Relaxed crystal structures

XeBr2 (Cmmm), relaxed in r2SCAN+rVV10:
{"group": "Cmmm", "cell": {"a": 4.863, "b": 8.781, "c": 6.198}, "sites": [["Xe", "2a", 0, 0, 0], ["Br", "4j", 0, 0.2919, 0.5]]}

XeBr2 (Pmma), relaxed in r2SCAN+rVV10:
{"group": "Pmma", "cell": {"a": 8.126, "b": 7.03, "c": 4.542}, "sites": [["Xe", "2e", 0.25, 0, 0.199], ["Br", "2b", 0, 0.5, 0], ["Br", "2f", 0.25, 0.5, 0.6628]]}

XeBr2 (I4/mmm), relaxed in r2SCAN+rVV10:
{"group": "I4/mmm", "cell": {"a": 5.439, "c": 9.105}, "sites": [["Xe", "2a", 0, 0, 0], ["Br", "4e", 0, 0, 0.3729]]}

XeBr2 (Cmce), no spin, relaxed in r2SCAN+rVV10:
{"group": "Cmce", "cell": {"a": 6.902, "b": 5.33, "c": 11.67}, "sites": [["Xe", "4a", 0, 0, 0], ["Br", "8f", 0, 0.3693, 0.1624]]}

Br (Cmcm), no spin, relaxed in r2SCAN+rVV10:
{"group": "Cmcm", "cell": {"a": 6.583, "b": 4.644, "c": 8.108}, "sites": [["Br", "4a", 0, 0, 0], ["Br", "4c", 0, 0.332, 0.25]]}

XeBr2 (Pmc21), relaxed in r2SCAN+rVV10:
{"group": "Pmc2_1", "cell": {"a": 87.959, "b": 4.57, "c": 8.079}, "sites": [["Br", "2a", 0, 0, 0], ["Br", "2a", 0, 0.6612, 0.25], ["Br", "4c", 0.0377, 0.5, 0], ["Br", "4c", 0.0377, 0.1612, 0.25], ["Br", "4c", 0.0753, 0, 0], ["Br", "4c", 0.0753, 0.6612, 0.25], ["Br", "4c", 0.113, 0.5, 0], ["Br", "4c", 0.113, 0.1612, 0.25], ["Br", "4c", 0.1506, 0, 0.0001], ["Br", "4c", 0.1506, 0.6612, 0.2501], ["Br", "4c", 0.1883, 0.5, 0.0001], ["Br", "4c", 0.1883, 0.1612, 0.2501], ["Br", "4c", 0.2261, 0, 0.0001], ["Br", "4c", 0.226, 0.6617, 0.2501], ["Xe", "4c", 0.2661, 0.2192, 0.2503], ["Xe", "4c", 0.3049, 0.2638, 0.5782], ["Xe", "4c", 0.3439, 0.2439, 0.2492], ["Xe", "4c", 0.3829, 0.2527, 0.5786], ["Xe", "4c", 0.422, 0.2488, 0.2493], ["Xe", "4c", 0.461, 0.2506, 0.5787], ["Xe", "2b", 0.5, 0.2495, 0.2493]]}

XeBr2 (Pmma), no spin, relaxed in r2SCAN+rVV10:
{"group": "Pmma", "cell": {"a": 8.351, "b": 83.486, "c": 4.45}, "sites": [["Br", "2a", 0, 0, 0], ["Br", "2e", 0.25, 0, 0.671], ["Br", "4h", 0, 0.0396, 0.5], ["Br", "4k", 0.25, 0.0396, 0.171], ["Br", "4g", 0, 0.0793, 0], ["Br", "4k", 0.25, 0.0793, 0.671], ["Br", "4h", 0, 0.1189, 0.5], ["Br", "4k", 0.25, 0.1189, 0.171], ["Br", "4g", 0, 0.1586, 0], ["Br", "4k", 0.25, 0.1586, 0.671], ["Br", "4h", 0, 0.1983, 0.5], ["Br", "4k", 0.25, 0.1983, 0.171], ["Br", "4g", 0, 0.238, 0], ["Br", "4k", 0.25, 0.238, 0.6711], ["Xe", "4h", 0, 0.2799, 0.5], ["Xe", "4k", 0.25, 0.3165, 0], ["Xe", "4h", 0, 0.3532, 0.5], ["Xe", "4k", 0.25, 0.3899, 0], ["Xe", "4h", 0, 0.4266, 0.5], ["Xe", "4k", 0.25, 0.4633, 0], ["Xe", "2d", 0, 0.5, 0.5]]}

XeBr2 (Pmma), relaxed in r2SCAN+rVV10:
{"group": "Pmma", "cell": {"a": 8.352, "b": 57.999, "c": 4.448}, "sites": [["Br", "2a", 0, 0, 0], ["Br", "2e", 0.25, 0, 0.671], ["Br", "4h", 0, 0.0571, 0.5], ["Br", "4k", 0.25, 0.0571, 0.171], ["Br", "4g", 0, 0.1142, 0], ["Br", "4k", 0.25, 0.1142, 0.671], ["Br", "4h", 0, 0.1713, 0.5], ["Br", "4k", 0.25, 0.1713, 0.171], ["Br", "4g", 0, 0.2285, 0], ["Br", "4k", 0.25, 0.2285, 0.6711], ["Xe", "4h", 0, 0.2888, 0.5], ["Xe", "4k", 0.25, 0.3416, 0], ["Xe", "4h", 0, 0.3944, 0.5], ["Xe", "4k", 0.25, 0.4472, 0], ["Xe", "2d", 0, 0.5, 0.5]]}

XeBr2 (Imma), relaxed in r2SCAN+rVV10:
{"group": "Imma", "cell": {"a": 7.143, "b": 7.638, "c": 9.342}, "sites": [["Br", "4a", 0, 0, 0], ["Br", "4e", 0, 0.25, 0.1787], ["Xe", "4e", 0, 0.25, 0.6083]]}

XeBr2 (P4/m), relaxed in r2SCAN+rVV10:
{"group": "P4/m", "cell": {"a": 6.205, "c": 6.89}, "sites": [["Xe", "1b", 0, 0, 0.5], ["Xe", "1d", 0.5, 0.5, 0.5], ["Br", "4j", 0.0918, 0.6675, 0]]}

XeBr2 (P4/m), relaxed in r2SCAN+rVV10:
{"group": "P4/m", "cell": {"a": 6.199, "c": 59.31}, "sites": [["Br", "4j", 0.0917, 0.6681, 0], ["Br", "8l", 0.5917, 0.1681, 0.0599], ["Br", "8l", 0.0917, 0.6681, 0.1197], ["Br", "8l", 0.5917, 0.1681, 0.1796], ["Br", "8l", 0.0914, 0.6682, 0.2395], ["Xe", "2g", 0, 0, 0.2987], ["Xe", "2h", 0.5, 0.5, 0.2938], ["Xe", "4i", 0, 0.5, 0.3475], ["Xe", "2g", 0, 0, 0.3983], ["Xe", "2h", 0.5, 0.5, 0.3983], ["Xe", "4i", 0, 0.5, 0.4492], ["Xe", "1b", 0, 0, 0.5], ["Xe", "1d", 0.5, 0.5, 0.5]]}

XeBr2 (P21/c), relaxed in r2SCAN+rVV10:
{"group": "P2_1/c", "cell": {"a": 54.594, "b": 4.577, "c": 8.044, "beta": 92.95}, "sites": [["Xe", "4e", 0.0315, 0.0034, 0.3458], ["Xe", "4e", 0.0945, 0.506, 0.1985], ["Xe", "4e", 0.1574, 0.0131, 0.0508], ["Xe", "4e", 0.2202, 0.5299, 0.9019], ["Br", "4e", 0.2848, 0.09, 0.9246], ["Br", "4e", 0.2848, 0.7501, 0.1745], ["Br", "4e", 0.3457, 0.25, 0.1958], ["Br", "4e", 0.3457, 0.5904, 0.9459], ["Br", "4e", 0.4066, 0.0904, 0.9672], ["Br", "4e", 0.4066, 0.75, 0.7172], ["Br", "4e", 0.467, 0.592, 0.9884], ["Br", "4e", 0.4678, 0.2499, 0.7386]]}
